Relaxed structures from a DFT study of Si substituting for Al at the metastable form of the coincidence interface of RuAl(110) with O-terminated α-quartz SiO2(0001)

They can include metastable forms and reference structures, such as a clean host or a free molecule. Learned potentials proposed many of the starting structures, and made any amorphous part.

A periodic cell (Al65O72Ru66Si31), relaxed in r2SCAN with the first 38 atoms held:
234
Lattice="0 8.4365 0 -14.9137 0 0 -0.3775 -0.368 24.6038" pbc="T T T"
Si -12.149 1.539 21.187
Si -7.109 1.477 21.15
Si -4.589 5.694 21.161
Si -9.642 5.775 21.164
Si -2.191 1.655 21.312
Si -14.53 5.957 21.252
O -5.841 2.028 22.003
O -3.254 6.054 22.018
O -13.243 0.809 22.143
O -10.845 1.827 22.109
O -10.687 4.999 22.146
O -5.65 5.104 22.238
O -13.221 6.101 22.187
O -8.434 6.204 22.179
O -8.008 0.705 22.294
O -0.905 1.721 22.322
O -3.345 1.263 22.426
O -0.666 5.483 22.448
Al -5.066 1.272 23.49
Al -14.29 1.354 23.508
Al -2.251 5.518 23.451
Ru -9.938 3.483 23.61
Ru -6.444 3.463 23.625
Al -11.145 5.762 23.739
Ru -9.379 7.643 23.668
Ru -12.75 7.711 23.694
Ru -3.587 7.673 23.72
Al -10.987 1.09 23.755
Al -8.199 1.656 23.828
Ru -0.695 3.489 23.822
Al -8.128 5.328 23.751
Al -14.022 5.457 23.793
Ru -6.732 7.784 23.785
Al -2.129 1.328 23.922
Ru -3.637 3.45 23.909
Al -5.231 5.747 23.873
Ru -0.716 7.587 23.914
Ru -12.616 3.34 23.998
Ru -6.239 1.719 1.114
Ru -12.247 1.819 1.059
Ru -3.239 5.911 1.118
Ru -9.242 5.961 1.142
Ru -0.342 6.01 1.149
Ru -9.259 1.73 1.189
Ru -0.244 1.706 1.208
Ru -3.335 1.761 1.195
Al -7.762 3.845 1.172
Ru -12.217 5.929 1.182
Ru -6.297 5.967 1.186
Al -10.741 8.054 1.162
Al -4.753 8.057 1.206
Al -1.741 3.82 1.302
Al -13.816 3.896 1.333
Al -10.635 3.877 1.318
Al -4.842 3.867 1.26
Al -13.654 8.064 1.266
Al -7.777 8.07 1.262
Al -1.854 8.108 1.286
Al -13.69 1.735 3.331
Al -10.763 1.746 3.304
Al -7.73 1.719 3.299
Al -4.804 1.745 3.323
Al -1.796 1.73 3.311
Ru -9.217 3.829 3.349
Ru -3.286 3.837 3.33
Ru -12.228 3.851 3.345
Ru -6.293 3.857 3.316
Al -10.717 5.948 3.301
Al -4.743 5.948 3.271
Al -13.735 5.96 3.31
Al -7.792 5.974 3.3
Al -1.798 5.959 3.306
Ru -12.213 8.059 3.311
Ru -9.269 8.077 3.308
Ru -6.253 8.058 3.318
Ru -3.297 8.069 3.321
Ru -0.291 8.067 3.332
Ru -0.307 3.839 3.383
Ru -12.229 1.723 5.449
Ru -3.29 1.738 5.436
Ru -0.301 1.735 5.433
Ru -9.252 1.751 5.438
Al -4.762 3.849 5.41
Ru -9.254 5.935 5.437
Ru -0.322 5.948 5.423
Ru -12.225 5.955 5.417
Ru -6.257 5.952 5.377
Ru -3.264 5.957 5.415
Al -13.727 8.056 5.445
Al -10.743 8.061 5.419
Al -7.771 8.068 5.403
Al -4.749 8.069 5.415
Al -1.794 8.071 5.427
Ru -6.257 1.751 5.454
Al -13.696 3.842 5.469
Al -10.769 3.839 5.451
Al -7.744 3.845 5.462
Al -1.81 3.837 5.475
Al -13.752 5.935 7.45
Al -4.759 5.968 7.433
Al -13.738 1.741 7.526
Al -10.768 1.734 7.548
Al -7.74 1.729 7.529
Al -1.8 1.745 7.514
Al -10.75 5.938 7.525
Al -7.702 5.965 7.462
Ru -9.293 8.046 7.522
Ru -6.215 8.082 7.477
Ru -3.253 8.067 7.547
Al -4.744 1.741 7.609
Ru -12.23 3.85 7.641
Ru -9.228 3.837 7.591
Ru -6.241 3.839 7.58
Ru -3.318 3.849 7.561
Ru -0.284 3.841 7.559
Al -1.796 5.952 7.597
Ru -12.258 8.039 7.586
Ru -0.319 8.049 7.578
Al -7.742 8.061 9.355
Al -1.776 3.954 9.499
Si -13.748 8.103 9.453
Ru -7.749 3.947 9.648
Ru -6.12 6.01 9.636
Al -4.711 8.157 9.608
Ru -9.285 1.691 9.674
Al -13.801 3.765 9.711
Al -10.61 3.81 9.701
Al -4.829 3.784 9.72
Ru -3.419 5.944 9.7
Ru -12.369 5.964 9.716
Ru -9.174 5.968 9.698
Al -10.84 8.042 9.669
Al -1.847 7.976 9.682
Ru -12.301 1.663 9.786
Ru -6.291 1.709 9.796
Ru -0.356 1.655 9.764
Ru -3.149 1.783 9.82
Ru -0.168 6.014 9.809
Ru -10.734 5.869 11.518
Ru -6.846 8.221 11.548
Ru -9.154 8.013 11.579
Al -7.833 2.463 11.671
Ru -12.084 3.707 11.671
Al -1.857 5.703 11.689
Al -4.641 1.627 11.816
Ru -10.78 1.733 11.785
Al -1.363 2.615 11.809
Al -13.871 1.253 11.853
Al -6.966 5.599 11.897
Al -13.489 6.366 12.113
O -2.159 4.066 12.671
O -4.956 0.16 12.79
O -7.319 4.121 12.799
O -14.368 8.089 12.768
O -13.53 4.722 12.945
O -10.288 0.265 13.104
O -14.812 2.431 13.069
O -8.99 2.428 13.071
O -4.468 2.825 13.063
O -12.002 6.73 13.11
O -1.713 6.736 13.072
O -6.634 6.71 13.262
Si -3.37 3.704 13.785
Si -0.73 7.739 13.807
Si -13.998 3.565 13.979
Si -8.349 3.601 13.971
Si -5.802 7.906 13.988
Si -11.203 7.762 14.054
O -1.588 0.565 14.373
O -4.06 5.005 14.428
O -9.414 4.683 14.506
O -6.834 0.532 14.649
O -12.253 0.271 14.833
O -12.811 2.828 14.83
O -2.61 2.901 14.963
O -14.917 4.366 15.04
O -14.931 7.04 15.083
O -10.21 7.069 15.129
O -7.477 3.055 15.212
O -4.871 7.351 15.18
Si -2.018 1.551 15.595
Si -12.228 1.604 15.738
Si -9.564 5.73 15.744
Si -4.393 5.911 15.722
Si -7.024 1.625 15.817
Si -14.572 5.703 15.892
O -10.718 1.871 16.271
O -13.007 5.777 16.283
O -0.699 1.915 16.442
O -8.101 5.967 16.379
O -3.116 0.944 16.617
O -5.626 1.834 16.588
O -3.03 6.119 16.555
O -5.555 5.276 16.667
O -8.197 1.126 16.802
O -10.55 5.167 16.901
O -13.155 1.317 17.029
O -0.515 5.607 17.245
Si -9.654 1.421 17.426
Si -6.97 5.487 17.44
Si -4.44 1.238 17.501
Si -12.011 5.477 17.522
Si -14.635 1.476 17.639
Si -2.044 5.659 17.734
O -10.086 0.041 18.147
O -4.885 -0.151 18.181
O -7.406 4.11 18.18
O -2.455 4.193 18.245
O -15.169 0.091 18.275
O -12.541 4.182 18.327
O -9.558 2.62 18.504
O -11.985 6.734 18.539
O -6.855 6.638 18.57
O -4.167 2.299 18.694
O -14.603 2.6 18.799
O -2.096 6.722 18.948
Si -8.493 3.569 19.265
Si -5.913 7.723 19.294
Si -11.04 7.825 19.275
Si -3.408 3.542 19.363
Si -13.559 3.643 19.458
Si -1.119 7.887 19.477
O -6.788 0.484 19.919
O -11.916 0.579 19.91
O -4.422 4.648 19.935
O -9.241 4.83 19.922
O -14.418 4.85 20.098
O -2.065 0.554 20.164
O -7.82 2.751 20.471
O -10.224 7.121 20.474
O -5.1 7.073 20.512
O -12.733 2.943 20.644
O -2.502 3.065 20.622
O -15.021 7.336 20.603

A periodic cell (Al65O72Ru66Si31), relaxed in r2SCAN with the first 38 atoms held:
234
Lattice="0 8.4365 0 -14.9137 0 0 -0.3775 -0.368 24.6038" pbc="T T T"
Si -12.149 1.539 21.187
Si -7.109 1.477 21.15
Si -4.589 5.694 21.161
Si -9.642 5.775 21.164
Si -2.191 1.655 21.312
Si -14.53 5.957 21.252
O -5.841 2.028 22.003
O -3.254 6.054 22.018
O -13.243 0.809 22.143
O -10.845 1.827 22.109
O -10.687 4.999 22.146
O -5.65 5.104 22.238
O -13.221 6.101 22.187
O -8.434 6.204 22.179
O -8.008 0.705 22.294
O -0.905 1.721 22.322
O -3.345 1.263 22.426
O -0.666 5.483 22.448
Al -5.066 1.272 23.49
Al -14.29 1.354 23.508
Al -2.251 5.518 23.451
Ru -9.938 3.483 23.61
Ru -6.444 3.463 23.625
Al -11.145 5.762 23.739
Ru -9.379 7.643 23.668
Ru -12.75 7.711 23.694
Ru -3.587 7.673 23.72
Al -10.987 1.09 23.755
Al -8.199 1.656 23.828
Ru -0.695 3.489 23.822
Al -8.128 5.328 23.751
Al -14.022 5.457 23.793
Ru -6.732 7.784 23.785
Al -2.129 1.328 23.922
Ru -3.637 3.45 23.909
Al -5.231 5.747 23.873
Ru -0.716 7.587 23.914
Ru -12.616 3.34 23.998
Ru -6.236 1.72 1.114
Ru -12.244 1.82 1.059
Ru -3.238 5.912 1.117
Ru -9.24 5.961 1.142
Ru -0.339 6.011 1.149
Ru -9.256 1.731 1.188
Ru -0.242 1.706 1.208
Ru -3.333 1.763 1.195
Al -7.758 3.846 1.171
Ru -12.215 5.93 1.182
Ru -6.295 5.968 1.187
Al -10.737 8.054 1.161
Al -4.75 8.058 1.206
Al -1.738 3.821 1.302
Al -13.814 3.897 1.332
Al -10.632 3.878 1.319
Al -4.841 3.869 1.261
Al -13.652 8.065 1.267
Al -7.775 8.071 1.263
Al -1.853 8.108 1.286
Al -13.686 1.734 3.331
Al -10.756 1.748 3.302
Al -7.725 1.719 3.298
Al -4.798 1.747 3.325
Al -1.793 1.731 3.311
Ru -9.209 3.83 3.347
Ru -3.281 3.838 3.33
Ru -12.226 3.852 3.346
Ru -6.289 3.858 3.317
Al -10.711 5.947 3.299
Al -4.738 5.95 3.271
Al -13.731 5.962 3.308
Al -7.787 5.977 3.3
Al -1.794 5.96 3.303
Ru -12.206 8.06 3.31
Ru -9.265 8.078 3.31
Ru -6.247 8.06 3.318
Ru -3.292 8.07 3.322
Ru -0.288 8.068 3.33
Ru -0.301 3.839 3.384
Ru -12.219 1.728 5.443
Ru -3.282 1.741 5.441
Ru -0.297 1.738 5.432
Ru -9.243 1.751 5.438
Al -10.754 3.839 5.444
Al -4.758 3.852 5.408
Ru -12.217 5.947 5.413
Ru -9.246 5.936 5.437
Ru -0.318 5.946 5.419
Ru -6.25 5.956 5.377
Ru -3.255 5.957 5.414
Al -13.719 8.056 5.436
Al -10.738 8.06 5.426
Al -7.764 8.069 5.405
Al -4.738 8.071 5.417
Al -1.789 8.073 5.43
Ru -6.25 1.752 5.455
Al -13.691 3.841 5.478
Al -7.737 3.847 5.465
Al -1.802 3.837 5.474
Al -13.748 5.969 7.439
Al -4.748 5.972 7.431
Al -13.729 1.708 7.508
Al -10.757 1.732 7.542
Al -7.731 1.732 7.53
Al -1.789 1.752 7.528
Al -10.738 5.94 7.526
Al -7.689 5.965 7.463
Ru -9.278 8.044 7.527
Ru -6.202 8.085 7.477
Al -4.734 1.742 7.614
Ru -9.223 3.838 7.594
Ru -6.23 3.842 7.583
Ru -0.259 3.845 7.58
Ru -3.311 3.851 7.555
Al -1.785 5.946 7.601
Ru -12.234 8.035 7.561
Ru -3.241 8.071 7.556
Ru -0.328 8.052 7.554
Ru -12.223 3.852 7.661
Al -7.72 8.058 9.355
Al -1.815 3.949 9.503
Al -13.766 8.07 9.543
Si -13.744 3.749 9.594
Ru -6.098 6.013 9.639
Al -4.7 8.166 9.614
Ru -12.289 1.746 9.747
Ru -9.274 1.676 9.665
Al -4.808 3.787 9.723
Ru -7.736 3.951 9.652
Ru -12.362 5.853 9.691
Ru -9.148 5.977 9.693
Ru -3.405 5.966 9.698
Al -10.885 8.041 9.668
Al -1.771 7.985 9.676
Ru -6.285 1.714 9.799
Ru -3.14 1.773 9.841
Ru -0.314 1.787 9.758
Al -10.533 3.811 9.767
Ru -0.154 5.876 9.821
Ru -10.764 5.908 11.486
Ru -12.217 3.68 11.587
Ru -9.172 8.025 11.566
Ru -6.869 8.238 11.559
Al -7.855 2.457 11.674
Al -1.868 5.704 11.699
Al -4.637 1.632 11.829
Ru -10.814 1.725 11.758
Al -1.43 2.608 11.813
Al -13.889 1.298 11.888
Al -6.964 5.605 11.897
Al -13.513 6.375 12.117
O -2.195 4.078 12.678
O -4.972 0.166 12.795
O -7.336 4.129 12.793
O -14.385 8.119 12.783
O -13.564 4.728 12.932
O -10.317 0.272 13.085
O -14.867 2.445 13.082
O -9.015 2.44 13.071
O -4.497 2.831 13.081
O -12.023 6.733 13.109
O -1.717 6.746 13.073
O -6.65 6.719 13.264
Si -3.397 3.715 13.796
Si -0.748 7.756 13.817
Si -14.03 3.576 13.975
Si -8.366 3.611 13.966
Si -11.225 7.77 14.046
Si -5.819 7.914 13.994
O -1.619 0.575 14.378
O -4.085 5.02 14.434
O -9.426 4.698 14.502
O -6.85 0.542 14.652
O -12.269 0.284 14.824
O -12.844 2.837 14.828
O -2.632 2.916 14.974
O -14.937 4.388 15.037
O -14.952 7.06 15.096
O -10.226 7.082 15.119
O -7.492 3.066 15.208
O -4.889 7.363 15.188
Si -2.041 1.564 15.6
Si -12.251 1.615 15.733
Si -9.58 5.744 15.739
Si -4.413 5.923 15.731
Si -7.043 1.636 15.817
Si -14.59 5.718 15.896
O -10.743 1.882 16.273
O -13.025 5.792 16.286
O -0.719 1.924 16.446
O -8.12 5.981 16.383
O -3.137 0.952 16.62
O -5.648 1.842 16.596
O -3.049 6.126 16.564
O -5.575 5.284 16.671
O -8.22 1.136 16.796
O -10.567 5.177 16.894
O -13.175 1.317 17.024
O -0.531 5.612 17.249
Si -9.676 1.425 17.423
Si -6.991 5.491 17.442
Si -4.461 1.241 17.504
Si -12.027 5.48 17.521
Si -14.653 1.477 17.639
Si -2.06 5.659 17.738
O -10.104 0.039 18.137
O -4.904 -0.154 18.175
O -7.426 4.108 18.172
O -2.47 4.189 18.241
O -15.186 0.089 18.271
O -12.556 4.179 18.317
O -9.576 2.617 18.511
O -11.996 6.729 18.549
O -6.872 6.633 18.581
O -4.183 2.294 18.703
O -14.613 2.595 18.805
O -2.108 6.717 18.958
Si -8.504 3.564 19.264
Si -5.923 7.719 19.295
Si -11.046 7.822 19.275
Si -3.416 3.537 19.363
Si -13.565 3.64 19.457
Si -1.127 7.883 19.478
O -6.792 0.481 19.921
O -11.919 0.577 19.912
O -4.426 4.646 19.937
O -9.247 4.826 19.924
O -14.42 4.848 20.1
O -2.069 0.55 20.168
O -7.82 2.749 20.467
O -10.221 7.121 20.47
O -5.101 7.072 20.509
O -12.732 2.942 20.639
O -2.503 3.064 20.62
O -15.021 7.334 20.599

A periodic cell (Al65O72Ru66Si31), relaxed in r2SCAN with the first 38 atoms held:
234
Lattice="0 8.4365 0 -14.9137 0 0 -0.3775 -0.368 24.6038" pbc="T T T"
Si -12.149 1.539 21.187
Si -7.109 1.477 21.15
Si -4.589 5.694 21.161
Si -9.642 5.775 21.164
Si -2.191 1.655 21.312
Si -14.53 5.957 21.252
O -5.841 2.028 22.003
O -3.254 6.054 22.018
O -13.243 0.809 22.143
O -10.845 1.827 22.109
O -10.687 4.999 22.146
O -5.65 5.104 22.238
O -13.221 6.101 22.187
O -8.434 6.204 22.179
O -8.008 0.705 22.294
O -0.905 1.721 22.322
O -3.345 1.263 22.426
O -0.666 5.483 22.448
Al -5.066 1.272 23.49
Al -14.29 1.354 23.508
Al -2.251 5.518 23.451
Ru -9.938 3.483 23.61
Ru -6.444 3.463 23.625
Al -11.145 5.762 23.739
Ru -9.379 7.643 23.668
Ru -12.75 7.711 23.694
Ru -3.587 7.673 23.72
Al -10.987 1.09 23.755
Al -8.199 1.656 23.828
Ru -0.695 3.489 23.822
Al -8.128 5.328 23.751
Al -14.022 5.457 23.793
Ru -6.732 7.784 23.785
Al -2.129 1.328 23.922
Ru -3.637 3.45 23.909
Al -5.231 5.747 23.873
Ru -0.716 7.587 23.914
Ru -12.616 3.34 23.998
Ru -6.239 1.718 1.111
Ru -12.246 1.819 1.06
Ru -3.238 5.912 1.118
Ru -9.243 5.961 1.142
Ru -9.259 1.731 1.189
Ru -0.244 1.706 1.208
Ru -3.334 1.761 1.194
Al -7.761 3.845 1.171
Ru -12.216 5.93 1.183
Ru -6.297 5.968 1.186
Ru -0.34 6.01 1.151
Al -10.74 8.054 1.162
Al -4.751 8.057 1.207
Al -1.741 3.821 1.302
Al -13.814 3.896 1.331
Al -10.636 3.878 1.316
Al -4.842 3.868 1.259
Al -13.654 8.065 1.267
Al -7.778 8.07 1.263
Al -1.853 8.108 1.286
Al -13.688 1.733 3.329
Al -10.764 1.746 3.306
Al -7.732 1.719 3.296
Al -4.804 1.745 3.319
Al -1.792 1.73 3.31
Ru -9.22 3.83 3.345
Ru -3.284 3.837 3.329
Ru -12.228 3.853 3.345
Ru -6.292 3.856 3.313
Al -10.717 5.948 3.304
Al -4.744 5.948 3.271
Al -13.734 5.961 3.311
Al -7.792 5.974 3.3
Al -1.794 5.958 3.308
Ru -12.211 8.058 3.312
Ru -9.271 8.077 3.311
Ru -6.253 8.057 3.318
Ru -3.294 8.068 3.322
Ru -0.29 8.066 3.333
Ru -0.303 3.839 3.381
Ru -9.254 1.748 5.437
Ru -6.261 1.75 5.446
Ru -3.286 1.737 5.429
Ru -0.293 1.734 5.431
Al -10.768 3.838 5.449
Al -7.749 3.843 5.449
Al -4.763 3.847 5.408
Ru -9.254 5.935 5.439
Ru -6.261 5.948 5.379
Ru -0.315 5.947 5.429
Ru -12.227 5.952 5.421
Ru -3.26 5.953 5.412
Al -13.724 8.054 5.446
Al -10.744 8.06 5.428
Al -7.769 8.067 5.407
Al -4.749 8.067 5.416
Al -1.794 8.069 5.435
Ru -12.233 1.724 5.451
Al -13.694 3.843 5.472
Al -1.803 3.836 5.465
Al -4.752 5.977 7.411
Al -10.767 1.733 7.549
Al -7.734 1.726 7.521
Al -1.803 1.745 7.501
Ru -0.283 3.839 7.547
Al -10.748 5.939 7.529
Al -13.748 5.952 7.485
Al -7.705 5.962 7.469
Ru -9.283 8.047 7.532
Ru -6.213 8.072 7.485
Al -13.742 1.724 7.562
Al -4.747 1.723 7.572
Ru -12.224 3.844 7.637
Ru -9.219 3.835 7.583
Ru -6.232 3.839 7.587
Ru -3.325 3.844 7.568
Al -1.799 5.948 7.598
Ru -12.239 8.044 7.564
Ru -3.259 8.064 7.564
Ru -0.334 8.052 7.554
Al -7.72 8.056 9.361
Al -1.76 3.956 9.496
Al -13.756 8.077 9.542
Si -4.823 3.778 9.564
Ru -6.102 5.949 9.624
Al -4.72 8.145 9.623
Ru -9.274 1.682 9.668
Al -13.793 3.761 9.707
Al -10.584 3.804 9.701
Ru -7.769 3.937 9.656
Ru -12.316 5.893 9.725
Ru -3.448 5.886 9.698
Ru -9.171 5.978 9.713
Al -10.871 8.041 9.678
Al -1.829 7.97 9.674
Ru -12.274 1.717 9.805
Ru -0.43 1.717 9.778
Ru -6.257 1.775 9.774
Ru -3.204 1.835 9.791
Ru -0.206 5.949 9.82
Ru -6.828 -0.167 11.54
Ru -10.709 5.848 11.557
Ru -9.15 8.024 11.573
Al -7.841 2.43 11.679
Ru -12.048 3.732 11.701
Al -1.882 5.723 11.697
Al -13.891 1.273 11.845
Al -4.665 1.64 11.817
Ru -10.752 1.745 11.792
Al -1.319 2.688 11.836
Al -7.155 5.677 11.869
Al -13.497 6.37 12.088
O -2.176 4.087 12.685
O -4.951 0.161 12.786
O -7.355 4.164 12.771
O -14.381 8.117 12.773
O -13.508 4.736 12.953
O -10.281 0.267 13.101
O -8.971 2.416 13.099
O -14.796 2.462 13.079
O -4.468 2.821 13.066
O -12.011 6.753 13.09
O -1.732 6.762 13.073
O -6.681 6.75 13.242
Si -3.386 3.711 13.794
Si -0.742 7.763 13.805
Si -13.983 3.591 13.994
Si -8.342 3.62 13.965
Si -11.212 7.772 14.045
Si -5.821 7.918 13.979
O -1.598 0.593 14.367
O -4.083 5.01 14.43
O -9.423 4.685 14.509
O -6.83 0.564 14.643
O -12.257 0.291 14.818
O -12.804 2.85 14.847
O -2.621 2.92 14.978
O -14.917 4.39 15.039
O -14.95 7.063 15.086
O -10.233 7.07 15.127
O -7.451 3.09 15.203
O -4.899 7.352 15.172
Si -2.026 1.567 15.598
Si -12.23 1.611 15.742
Si -9.579 5.734 15.743
Si -4.415 5.918 15.722
Si -7.019 1.654 15.812
Si -14.585 5.728 15.895
O -10.723 1.871 16.278
O -13.021 5.804 16.29
O -0.705 1.927 16.445
O -8.119 5.978 16.384
O -3.12 0.947 16.618
O -5.624 1.851 16.592
O -3.052 6.127 16.557
O -5.572 5.281 16.669
O -8.197 1.156 16.793
O -10.565 5.166 16.897
O -13.163 1.313 17.026
O -0.533 5.621 17.242
Si -9.653 1.425 17.427
Si -6.986 5.491 17.442
Si -4.444 1.241 17.502
Si -12.022 5.485 17.523
Si -14.642 1.476 17.639
Si -2.062 5.665 17.732
O -10.077 0.039 18.145
O -4.897 -0.15 18.173
O -7.419 4.111 18.176
O -2.465 4.196 18.241
O -15.18 0.09 18.27
O -12.556 4.187 18.32
O -9.567 2.618 18.514
O -11.983 6.737 18.544
O -6.867 6.637 18.576
O -4.167 2.293 18.703
O -14.606 2.595 18.804
O -2.109 6.725 18.951
Si -8.498 3.568 19.267
Si -5.918 7.722 19.292
Si -11.034 7.828 19.275
Si -3.409 3.541 19.364
Si -13.563 3.642 19.459
Si -1.125 7.885 19.475
O -6.789 0.483 19.92
O -11.911 0.582 19.909
O -4.424 4.644 19.938
O -9.245 4.829 19.923
O -14.421 4.847 20.101
O -2.066 0.553 20.166
O -7.818 2.752 20.471
O -10.22 7.124 20.475
O -5.099 7.072 20.507
O -12.731 2.944 20.641
O -2.498 3.066 20.621
O -15.022 7.332 20.597

A periodic cell (Al65O72Ru66Si31), relaxed in r2SCAN with the first 38 atoms held:
234
Lattice="0 8.4365 0 -14.9137 0 0 -0.3775 -0.368 24.6038" pbc="T T T"
Si -12.149 1.539 21.187
Si -7.109 1.477 21.15
Si -4.589 5.694 21.161
Si -9.642 5.775 21.164
Si -2.191 1.655 21.312
Si -14.53 5.957 21.252
O -5.841 2.028 22.003
O -3.254 6.054 22.018
O -13.243 0.809 22.143
O -10.845 1.827 22.109
O -10.687 4.999 22.146
O -5.65 5.104 22.238
O -13.221 6.101 22.187
O -8.434 6.204 22.179
O -8.008 0.705 22.294
O -0.905 1.721 22.322
O -3.345 1.263 22.426
O -0.666 5.483 22.448
Al -5.066 1.272 23.49
Al -14.29 1.354 23.508
Al -2.251 5.518 23.451
Ru -9.938 3.483 23.61
Ru -6.444 3.463 23.625
Al -11.145 5.762 23.739
Ru -9.379 7.643 23.668
Ru -12.75 7.711 23.694
Ru -3.587 7.673 23.72
Al -10.987 1.09 23.755
Al -8.199 1.656 23.828
Ru -0.695 3.489 23.822
Al -8.128 5.328 23.751
Al -14.022 5.457 23.793
Ru -6.732 7.784 23.785
Al -2.129 1.328 23.922
Ru -3.637 3.45 23.909
Al -5.231 5.747 23.873
Ru -0.716 7.587 23.914
Ru -12.616 3.34 23.998
Ru -6.241 1.719 1.112
Ru -12.247 1.819 1.06
Ru -3.239 5.911 1.118
Ru -9.244 5.961 1.142
Ru -0.343 6.01 1.15
Ru -9.26 1.731 1.189
Ru -0.245 1.706 1.208
Ru -3.336 1.762 1.193
Al -7.763 3.845 1.171
Ru -12.218 5.929 1.183
Ru -6.298 5.967 1.185
Al -10.741 8.054 1.159
Al -4.752 8.057 1.207
Al -1.742 3.82 1.303
Al -13.817 3.896 1.332
Al -10.636 3.877 1.319
Al -4.843 3.868 1.26
Al -13.657 8.065 1.267
Al -7.78 8.07 1.261
Al -1.855 8.108 1.285
Al -13.689 1.733 3.325
Al -10.768 1.747 3.306
Al -7.734 1.72 3.297
Al -4.808 1.746 3.316
Al -1.796 1.73 3.31
Ru -9.22 3.829 3.349
Ru -3.287 3.838 3.33
Ru -12.231 3.853 3.346
Ru -6.297 3.858 3.315
Al -10.721 5.947 3.305
Al -4.746 5.949 3.269
Al -13.737 5.961 3.31
Al -7.795 5.975 3.3
Al -1.797 5.958 3.315
Ru -12.212 8.058 3.308
Ru -9.274 8.078 3.307
Ru -6.258 8.058 3.314
Ru -3.295 8.068 3.321
Ru -0.295 8.066 3.331
Ru -0.308 3.84 3.384
Ru -12.239 1.725 5.449
Ru -3.298 1.737 5.426
Ru -0.292 1.734 5.427
Ru -9.258 1.753 5.437
Ru -6.261 1.75 5.449
Al -4.768 3.85 5.41
Ru -9.259 5.934 5.438
Ru -0.312 5.948 5.431
Ru -12.233 5.952 5.422
Ru -6.262 5.953 5.378
Ru -3.273 5.957 5.416
Al -13.725 8.054 5.434
Al -10.747 8.061 5.42
Al -7.779 8.068 5.398
Al -4.755 8.067 5.405
Al -1.795 8.067 5.434
Al -13.701 3.843 5.479
Al -10.776 3.839 5.451
Al -7.744 3.845 5.461
Al -1.809 3.841 5.473
Al -4.76 5.969 7.438
Al -10.773 1.735 7.549
Al -7.743 1.731 7.525
Al -1.805 1.762 7.467
Al -10.757 5.939 7.528
Al -13.755 5.95 7.493
Al -7.708 5.966 7.463
Ru -9.293 8.048 7.523
Ru -6.219 8.084 7.465
Al -13.747 1.725 7.565
Al -4.75 1.738 7.604
Ru -12.234 3.844 7.641
Ru -9.232 3.837 7.583
Ru -6.243 3.84 7.584
Ru -3.325 3.842 7.563
Ru -0.291 3.832 7.57
Al -1.799 5.935 7.564
Ru -12.247 8.046 7.552
Ru -3.255 8.074 7.563
Ru -0.342 8.057 7.573
Al -7.735 8.063 9.353
Al -1.811 3.948 9.507
Si -1.812 7.942 9.528
Al -13.727 8.069 9.543
Ru -7.758 3.947 9.643
Ru -6.132 6.003 9.621
Al -4.76 8.146 9.602
Ru -9.285 1.684 9.672
Al -13.824 3.767 9.718
Al -10.59 3.805 9.701
Al -4.798 3.803 9.714
Ru -12.323 5.89 9.725
Ru -9.179 5.977 9.705
Ru -3.37 6.01 9.686
Al -10.878 8.042 9.667
Ru -12.285 1.723 9.802
Ru -6.286 1.727 9.789
Ru -3.127 1.688 9.791
Ru -0.462 1.653 9.791
Ru -0.255 5.994 9.809
Ru -10.709 5.857 11.548
Ru -9.159 8.025 11.572
Ru -6.85 8.224 11.551
Al -7.825 2.464 11.667
Ru -12.053 3.734 11.697
Al -1.868 5.727 11.709
Al -13.858 1.266 11.846
Al -4.661 1.619 11.792
Ru -10.755 1.753 11.798
Al -1.264 2.713 11.852
Al -7.019 5.616 11.878
Al -13.484 6.375 12.08
O -2.149 4.091 12.697
O -4.955 0.162 12.786
O -7.316 4.134 12.796
O -14.371 8.112 12.766
O -4.435 2.817 13.028
O -13.505 4.749 12.956
O -10.274 0.276 13.109
O -8.972 2.427 13.075
O -14.764 2.464 13.083
O -12.001 6.757 13.09
O -1.733 6.768 13.079
O -6.645 6.72 13.248
Si -3.373 3.704 13.789
Si -0.732 7.764 13.802
Si -13.957 3.598 14
Si -8.338 3.607 13.97
Si -11.203 7.775 14.047
Si -5.807 7.908 13.981
O -1.579 0.598 14.367
O -4.085 4.996 14.423
O -9.411 4.683 14.505
O -6.832 0.538 14.646
O -12.251 0.291 14.823
O -12.778 2.858 14.851
O -2.621 2.913 14.98
O -14.901 4.385 15.045
O -14.94 7.06 15.082
O -10.222 7.068 15.125
O -7.467 3.061 15.213
O -4.878 7.348 15.172
Si -2.015 1.564 15.6
Si -12.215 1.612 15.745
Si -9.57 5.732 15.741
Si -4.405 5.908 15.718
Si -7.016 1.63 15.816
Si -14.574 5.729 15.895
O -10.705 1.863 16.277
O -13.01 5.806 16.289
O -0.695 1.929 16.446
O -8.109 5.973 16.381
O -3.039 6.112 16.548
O -3.107 0.941 16.62
O -5.613 1.837 16.579
O -5.564 5.278 16.666
O -8.183 1.131 16.809
O -10.557 5.166 16.896
O -13.151 1.321 17.028
O -0.522 5.623 17.243
Si -9.642 1.417 17.432
Si -6.978 5.491 17.441
Si -4.434 1.239 17.5
Si -12.014 5.484 17.523
Si -14.632 1.479 17.64
Si -2.051 5.664 17.73
O -4.888 -0.148 18.178
O -10.073 0.036 18.152
O -7.411 4.112 18.179
O -2.453 4.198 18.247
O -15.168 0.093 18.271
O -12.549 4.187 18.32
O -9.557 2.617 18.511
O -11.979 6.735 18.545
O -6.86 6.641 18.57
O -4.164 2.3 18.692
O -14.6 2.598 18.804
O -2.106 6.732 18.941
Si -8.493 3.57 19.268
Si -5.914 7.725 19.293
Si -11.034 7.827 19.279
Si -3.406 3.543 19.363
Si -13.557 3.645 19.459
Si -1.12 7.889 19.472
O -6.788 0.485 19.918
O -11.913 0.582 19.909
O -4.422 4.647 19.935
O -9.243 4.831 19.921
O -14.418 4.849 20.099
O -2.063 0.557 20.162
O -7.817 2.754 20.473
O -10.222 7.124 20.48
O -5.1 7.073 20.509
O -12.728 2.945 20.641
O -2.501 3.066 20.623
O -15.023 7.332 20.597
